Relaxed crystal structures

Sr4AlNbO8 (P21/c), relaxed in r2SCAN+rVV10:
{"group": "P2_1/c", "cell": {"a": 7.149, "b": 5.795, "c": 19.631, "beta": 97.61}, "sites": [["Sr", "4e", 0.0015, 0.2495, 0.3647], ["Sr", "4e", 0.2102, 0.2212, 0.5463], ["Sr", "4e", 0.3607, 0.7193, 0.7908], ["Sr", "4e", 0.4735, 0.7514, 0.0958], ["Al", "4e", 0.2317, 0.7168, 0.443], ["Nb", "4e", 0.1619, 0.2403, 0.7113], ["O", "4e", -0.0024, 0.5036, 0.7438], ["O", "4e", 0.0495, 0.7069, 0.8744], ["O", "4e", 0.1577, 0.7, 0.0221], ["O", "4e", 0.2517, 0.0846, 0.9429], ["O", "4e", 0.2894, 0.0314, 0.1622], ["O", "4e", 0.2991, 0.5093, 0.1783], ["O", "4e", 0.3209, 0.2229, 0.2956], ["O", "4e", 0.4405, 0.6597, 0.9227]]}

CsAlTiO4 (Pna21), relaxed in r2SCAN+rVV10:
{"group": "Pna2_1", "cell": {"a": 8.924, "b": 9.843, "c": 5.695}, "sites": [["Cs", "4a", -0.0023, 0.7122, 0.25], ["Al", "4a", 0.1982, 0.0823, 0.2689], ["Ti", "4a", 0.3031, 0.4206, 0.269], ["O", "4a", 0.0027, 0.072, 0.2641], ["O", "4a", 0.2466, 0.2493, 0.3395], ["O", "4a", 0.2705, 0.9739, 0.4864], ["O", "4a", 0.2695, 0.0341, 0.9945]]}

AlH2SBr3 (Pmn21), relaxed in r2SCAN+rVV10:
{"group": "Pmn2_1", "cell": {"a": 7.871, "b": 6.636, "c": 6.49}, "sites": [["Al", "2a", 0, 0.8324, 0], ["Br", "2a", 0, 0.1618, 0.9024], ["Br", "4b", 0.246, 0.6752, 0.9096], ["S", "2a", 0, 0.8274, 0.3682], ["H", "4b", 0.1241, 0.9692, 0.3874]]}

AlH2SI3 (P21), relaxed in r2SCAN+rVV10:
{"group": "P2_1", "cell": {"a": 8.009, "b": 6.598, "c": 8.177, "beta": 105.86}, "sites": [["Al", "2a", 0.1908, 0, 0.2954], ["H", "2a", 1.0121, 0.8649, 0.807], ["H", "2a", 0.1291, 0.3862, 0.4335], ["S", "2a", 0.1598, 0.3644, 0.2782], ["I", "2a", 0.1194, 0.38, 0.7681], ["I", "2a", 0.3376, 0.9019, 0.0732], ["I", "2a", 0.3604, 0.9098, 0.5913]]}

Al6(C3H8N6)F20·2H2O (Fmm2), relaxed in r2SCAN+rVV10:
{"group": "Fmm2", "cell": {"a": 7.022, "b": 36.211, "c": 7.169}, "sites": [["Al", "16e", 0.2522, 0.1526, 0.4], ["Al", "8b", 0.25, 0.25, 0.4079], ["F", "16e", 0.2919, 0.1045, 0.3861], ["F", "8c", 0, 0.1434, 0.4422], ["F", "8c", 0, 0.1624, 0.8563], ["F", "16e", 0.2056, 0.1531, 0.1493], ["F", "16e", 0.2021, 0.2012, 0.4077], ["F", "8b", 0.25, 0.25, 0.1579], ["F", "8c", 0, 0.2594, 0.4085], ["C", "4a", 0, 0, -0.0028], ["C", "8c", 0, 0.0315, 0.7086], ["N", "4a", 0, 0, 0.1794], ["N", "4a", 0, 0, 0.6121], ["N", "8c", 0, 0.0319, -0.0992], ["N", "8c", 0, 0.0636, 0.6255], ["H", "8c", 0, 0.0653, 0.4837], ["H", "8c", 0, 0.0252, 0.2445], ["H", "8c", 0, 0.0871, 0.7029], ["H", "8c", 0, 0.0564, 0.9759], ["O", "8c", 0, 0.0731, 0.2239], ["H", "16e", 0.1123, 0.0883, 0.2526]]}

Al6(C3H8N6)F20·2H2O (P1), relaxed in r2SCAN+rVV10:
{"group": "P1", "cell": {"a": 4.917, "b": 5.035, "c": 17.974, "alpha": 94.07, "beta": 94.31, "gamma": 90.65}, "sites": [["Al", "1a", 0, 0, 0], ["Al", "1a", 0.0476, 0.0755, 0.1954], ["Al", "1a", 0.4431, 0.4507, 0.8044], ["Al", "1a", 0.5003, 0.4996, 0], ["Al", "1a", 0.5534, 0.5787, 0.1953], ["Al", "1a", 0.9492, 0.9532, 0.8045], ["C", "1a", 0.105, 0.9094, 0.5003], ["C", "1a", 0.7294, 0.1154, 0.4401], ["C", "1a", 0.8763, 0.2658, 0.5595], ["O", "1a", 0.1837, 0.5397, 0.359], ["O", "1a", 0.5013, 0.8609, 0.6419], ["N", "1a", 0.0785, 0.0793, 0.5603], ["N", "1a", 0.2918, 0.727, 0.5017], ["N", "1a", 0.5614, 0.1133, 0.3801], ["N", "1a", 0.7004, 0.2834, 0.4998], ["N", "1a", 0.8674, 0.4234, 0.6201], ["N", "1a", 0.9336, 0.931, 0.4393], ["H", "1a", 0.0139, 0.4139, 0.6637], ["H", "1a", 0.0753, 0.3997, 0.3282], ["H", "1a", 0.2068, 0.056, 0.6077], ["H", "1a", 0.3052, 0.6036, 0.4547], ["H", "1a", 0.3208, 0.6015, 0.3268], ["H", "1a", 0.4107, 0.7552, 0.6769], ["H", "1a", 0.4183, 0.7237, 0.5492], ["H", "1a", 0.4212, 0.2599, 0.3749], ["H", "1a", 0.6005, 0.9935, 0.334], ["H", "1a", 0.6667, 0.937, 0.6703], ["H", "1a", 0.7189, 0.5616, 0.6246], ["H", "1a", 0.9682, 0.8093, 0.3919], ["F", "1a", 0.0011, 0.1023, 0.292], ["F", "1a", 0.1083, 0.0493, 0.0978], ["F", "1a", 0.1552, 0.2506, 0.8236], ["F", "1a", 0.2057, 0.2827, 0.9819], ["F", "1a", 0.2463, 0.7502, 0.8202], ["F", "1a", 0.2552, 0.7847, 0.2076], ["F", "1a", 0.286, 0.784, 0.9856], ["F", "1a", 0.3355, 0.4391, 0.7076], ["F", "1a", 0.3521, 0.2881, 0.2139], ["F", "1a", 0.4432, 0.5261, 0.0977], ["F", "1a", 0.5581, 0.4711, 0.9021], ["F", "1a", 0.6351, 0.6388, 0.2933], ["F", "1a", 0.6454, 0.1553, 0.7903], ["F", "1a", 0.7137, 0.215, 0.0145], ["F", "1a", 0.735, 0.6547, 0.7863], ["F", "1a", 0.7468, 0.8674, 0.1754], ["F", "1a", 0.7954, 0.7162, 0.018], ["F", "1a", 0.8442, 0.37, 0.1819], ["F", "1a", 0.8903, 0.954, 0.9021], ["F", "1a", 0.9871, 0.9504, 0.7073]]}

NH4Al6(C3H6ON5)F20·H2O (P1), relaxed in r2SCAN+rVV10:
{"group": "P1", "cell": {"a": 4.955, "b": 5.046, "c": 18.46, "alpha": 94.35, "beta": 97.05, "gamma": 90.46}, "sites": [["Al", "1a", 0, 0, 0], ["Al", "1a", 0.083, 0.0764, 0.1928], ["Al", "1a", 0.4073, 0.4466, 0.8063], ["Al", "1a", 0.4984, 0.5, -0.0008], ["Al", "1a", 0.586, 0.5758, 0.1913], ["Al", "1a", 0.9114, 0.9478, 0.8077], ["C", "1a", 0.1689, 1.1012, 0.4978], ["C", "1a", 0.8719, 0.4585, 0.5218], ["C", "1a", 0.7799, 0.1965, 0.4162], ["O", "1a", 0.3717, 0.971, 0.5165], ["O", "1a", 0.1819, 0.6183, 0.3629], ["N", "1a", 1.0874, 0.3034, 0.5443], ["N", "1a", 1.011, 1.0529, 0.4335], ["N", "1a", 0.7196, 0.4093, 0.4592], ["N", "1a", 0.8207, 0.6673, 0.5664], ["N", "1a", 0.6147, 0.1172, 0.3582], ["N", "1a", 0.4004, 0.8932, 0.6629], ["H", "1a", 0.1963, 0.3403, 0.5944], ["H", "1a", 1.0733, 0.8911, 0.3987], ["H", "1a", 0.6649, 0.7813, 0.5468], ["H", "1a", 0.9041, 0.6966, 0.6193], ["H", "1a", 0.4403, 0.2161, 0.344], ["H", "1a", 0.665, 0.9625, 0.3237], ["H", "1a", 0.0317, 0.5698, 0.3248], ["H", "1a", 0.3369, 0.6476, 0.3369], ["H", "1a", 0.3645, 0.9008, 0.607], ["H", "1a", 0.277, 1.0238, 0.6875], ["H", "1a", 0.3639, 0.7061, 0.6793], ["H", "1a", 0.6013, -0.0553, 0.6804], ["F", "1a", 0.0722, 0.1069, 0.2864], ["F", "1a", 0.1143, 0.0465, 0.0949], ["F", "1a", 0.1249, 0.242, 0.8223], ["F", "1a", 0.2041, 0.2798, 0.9817], ["F", "1a", 0.2076, 0.7417, 0.8168], ["F", "1a", 0.2943, 0.7841, 0.2012], ["F", "1a", 0.2798, 0.7819, 0.9852], ["F", "1a", 0.2962, 0.4156, 0.7088], ["F", "1a", 0.3875, 0.2865, 0.2047], ["F", "1a", 0.4674, 0.528, 0.0941], ["F", "1a", 0.5278, 0.474, 0.9018], ["F", "1a", 0.681, 0.6269, 0.2871], ["F", "1a", 0.6109, 0.1532, 0.7954], ["F", "1a", 0.716, 0.2164, 0.0099], ["F", "1a", 0.691, 0.6535, 0.7894], ["F", "1a", 0.7818, 0.8634, 0.1741], ["F", "1a", 0.7934, 0.7173, 0.0138], ["F", "1a", 0.8731, 0.3667, 0.1778], ["F", "1a", 0.8826, 0.9507, 0.9024], ["F", "1a", 0.9232, 0.9444, 0.711]]}

AlH2SICl2 (P21), relaxed in r2SCAN+rVV10:
{"group": "P2_1", "cell": {"a": 7.656, "b": 6.429, "c": 7.722, "beta": 119.63}, "sites": [["Al", "2a", 0.1541, 0, 0.3066], ["H", "2a", 0.9763, 0.3834, 0.3274], ["H", "2a", 0.2709, 0.3939, 0.5057], ["S", "2a", 0.1442, 0.3734, 0.3076], ["Cl", "2a", 0.8512, 0.9057, 0.1858], ["Cl", "2a", 0.2884, 0.9115, 0.1354], ["I", "2a", 0.3655, 0.8969, 0.6667]]}

AlH2SBr3 (P21), relaxed in r2SCAN+rVV10:
{"group": "P2_1", "cell": {"a": 7.567, "b": 6.498, "c": 7.895, "beta": 121.24}, "sites": [["Al", "2a", 0.1568, 0, 0.3177], ["H", "2a", 1.0026, 0.3856, 0.3589], ["H", "2a", 0.3099, 0.3881, 0.5133], ["S", "2a", 0.1575, 0.369, 0.3198], ["Br", "2a", 0.8201, 0.9062, 0.166], ["Br", "2a", 0.321, 0.9052, 0.1564], ["Br", "2a", 0.3376, 0.8989, 0.6426]]}

GaAlH4S2BrCl5 (P1), relaxed in r2SCAN+rVV10:
{"group": "P1", "cell": {"a": 7.249, "b": 6.302, "c": 7.561, "alpha": 89.71, "beta": 121.06, "gamma": 90.12}, "sites": [["Al", "1a", 0.157, 0, 0.318], ["Cl", "1a", 0.8306, 0.9101, 0.1748], ["Cl", "1a", 0.3121, 0.9109, 0.1569], ["Cl", "1a", 0.3368, 0.9027, 0.6337], ["S", "1a", 0.1559, 0.3784, 0.3246], ["H", "1a", 0.9829, 0.3899, 0.35], ["H", "1a", 0.302, 0.3941, 0.5298], ["Ga", "1a", 0.8432, 0.509, 0.6938], ["Cl", "1a", 0.1739, 0.4104, 0.8367], ["Cl", "1a", 0.6831, 0.4138, 0.8555], ["Br", "1a", 0.6489, 0.4018, 0.3522], ["S", "1a", 0.8462, 0.8889, 0.6878], ["H", "1a", 0.0187, 0.8988, 0.6625], ["H", "1a", 0.7012, 0.9025, 0.4821]]}

GaAlH4SeSBrCl5 (P1), relaxed in r2SCAN+rVV10:
{"group": "P1", "cell": {"a": 7.285, "b": 6.378, "c": 7.603, "alpha": 90.15, "beta": 120.95, "gamma": 89.84}, "sites": [["Al", "1a", 0.157, 0, 0.318], ["Cl", "1a", 0.8331, 0.9095, 0.1765], ["Cl", "1a", 0.3088, 0.9136, 0.1541], ["Cl", "1a", 0.3396, 0.902, 0.6304], ["S", "1a", 0.1535, 0.3742, 0.3271], ["H", "1a", 0.9811, 0.385, 0.3524], ["H", "1a", 0.2984, 0.3905, 0.5309], ["Ga", "1a", 0.8398, 0.5095, 0.6956], ["Cl", "1a", 0.1686, 0.4084, 0.8369], ["Cl", "1a", 0.6801, 0.4109, 0.8555], ["Br", "1a", 0.6473, 0.4034, 0.3546], ["Se", "1a", 0.843, 0.9006, 0.6953], ["H", "1a", 0.0246, 0.9031, 0.6595], ["H", "1a", 0.684, 0.9076, 0.4728]]}

GaAlH4S2BrCl5 (P1), relaxed in r2SCAN+rVV10:
{"group": "P1", "cell": {"a": 7.239, "b": 6.274, "c": 7.761, "alpha": 90.12, "beta": 122.36, "gamma": 90.21}, "sites": [["Al", "1a", 0.157, 0, 0.318], ["Cl", "1a", 0.8245, 0.9127, 0.1706], ["Cl", "1a", 0.317, 0.9097, 0.1671], ["Cl", "1a", 0.3405, 0.903, 0.6293], ["S", "1a", 0.161, 0.3804, 0.3251], ["H", "1a", 0.9904, 0.3955, 0.3521], ["H", "1a", 0.3145, 0.3969, 0.5278], ["Ga", "1a", 0.8617, 0.5081, 0.6967], ["Br", "1a", 0.2192, 0.4074, 0.8558], ["Cl", "1a", 0.6971, 0.4126, 0.8482], ["Cl", "1a", 0.6751, 0.403, 0.3795], ["S", "1a", 0.854, 0.8894, 0.6853], ["H", "1a", 0.0262, 0.9037, 0.6607], ["H", "1a", 0.7026, 0.8987, 0.4818]]}

GaAl(H2S)BrCl5·H2O (P1), relaxed in r2SCAN+rVV10:
{"group": "P1", "cell": {"a": 7.187, "b": 6.408, "c": 7.428, "alpha": 94.59, "beta": 120.45, "gamma": 90.27}, "sites": [["Al", "1a", 0.157, 0, 0.325], ["Cl", "1a", 0.8272, 0.9025, 0.1483], ["Cl", "1a", 0.3385, 0.9483, 0.1747], ["Cl", "1a", 0.3143, 0.8736, 0.6222], ["O", "1a", 0.1549, 0.2854, 0.378], ["H", "1a", 0.0237, 0.3448, 0.3686], ["H", "1a", 0.2854, 0.3605, 0.4951], ["Ga", "1a", 0.8359, 0.5149, 0.6639], ["Br", "1a", 0.1788, 0.417, 0.8784], ["Cl", "1a", 0.6113, 0.4054, 0.7546], ["Cl", "1a", 0.724, 0.4165, 0.3348], ["S", "1a", 0.8392, 0.8873, 0.6826], ["H", "1a", 0.012, 0.8972, 0.6538], ["H", "1a", 0.6917, 0.8936, 0.4751]]}

GaAl(H2S)BrCl5·H2O (P1), relaxed in r2SCAN:
{"group": "P1", "cell": {"a": 7.292, "b": 6.699, "c": 7.792, "alpha": 95.01, "beta": 121.14, "gamma": 90.01}, "sites": [["Al", "1a", 0.157, 0, 0.325], ["Cl", "1a", 0.8288, 0.9122, 0.1455], ["Cl", "1a", 0.3444, 0.9533, 0.1904], ["Cl", "1a", 0.3076, 0.8787, 0.6094], ["O", "1a", 0.1588, 0.2738, 0.3783], ["H", "1a", 0.0325, 0.3348, 0.3722], ["H", "1a", 0.2915, 0.3475, 0.4851], ["Ga", "1a", 0.845, 0.514, 0.6547], ["Br", "1a", 0.1845, 0.4224, 0.8695], ["Cl", "1a", 0.6143, 0.4127, 0.7303], ["Cl", "1a", 0.7404, 0.4255, 0.3397], ["S", "1a", 0.847, 0.8722, 0.6826], ["H", "1a", 0.0091, 0.8876, 0.6448], ["H", "1a", 0.6904, 0.8834, 0.4871]]}

GaAl(H2S)BrCl5·H2O (P21), relaxed in r2SCAN+rVV10:
{"group": "P2_1", "cell": {"a": 7.255, "b": 6.243, "c": 15.183, "beta": 121.6}, "sites": [["Al", "2a", 0.1622, 0, 0.9272], ["Cl", "2a", 0.8437, 0.8986, 0.8244], ["Cl", "2a", 0.3904, 0.919, 0.8845], ["Cl", "2a", 0.2708, 0.8931, 0.0806], ["O", "2a", 0.1552, 0.2945, 0.9311], ["H", "2a", 0.0252, 0.3579, 0.9262], ["H", "2a", 0.2862, 0.3681, 0.985], ["Ga", "2a", 0.8422, 0.5036, 0.5978], ["Br", "2a", 0.1982, 0.4063, 0.6929], ["Cl", "2a", 0.6559, 0.4095, 0.665], ["Cl", "2a", 0.6802, 0.3949, 0.4376], ["S", "2a", 0.841, 0.885, 0.5894], ["H", "2a", 0.0002, 0.8904, 0.5671], ["H", "2a", 0.6772, 0.8976, 0.4881]]}

GaAl(H2S)BrCl5·H2O (P-1), relaxed in r2SCAN+rVV10:
{"group": "P-1", "cell": {"a": 7.114, "b": 6.339, "c": 15.286, "alpha": 97.24, "beta": 121.54, "gamma": 88.72}, "sites": [["Al", "2i", 0.2043, 0.3115, 0.1442], ["Cl", "2i", 0.8708, 0.2454, 0.0284], ["Cl", "2i", 0.4501, 0.2783, 0.1053], ["Cl", "2i", 0.3102, 0.1518, 0.2777], ["O", "2i", 0.2133, 0.595, 0.1897], ["H", "2i", 0.0811, 0.6665, 0.181], ["H", "2i", 0.3483, 0.6734, 0.2463], ["Ga", "2i", 0.9073, 0.8412, 0.3308], ["Br", "2i", 0.26, 0.7417, 0.4374], ["Cl", "2i", 0.6842, 0.7245, 0.3739], ["Cl", "2i", 0.784, 0.7629, 0.1669], ["S", "2i", 0.9083, 0.2167, 0.3596], ["H", "2i", 0.0616, 0.2368, 0.3328], ["H", "2i", 0.7341, 0.2321, 0.2611]]}
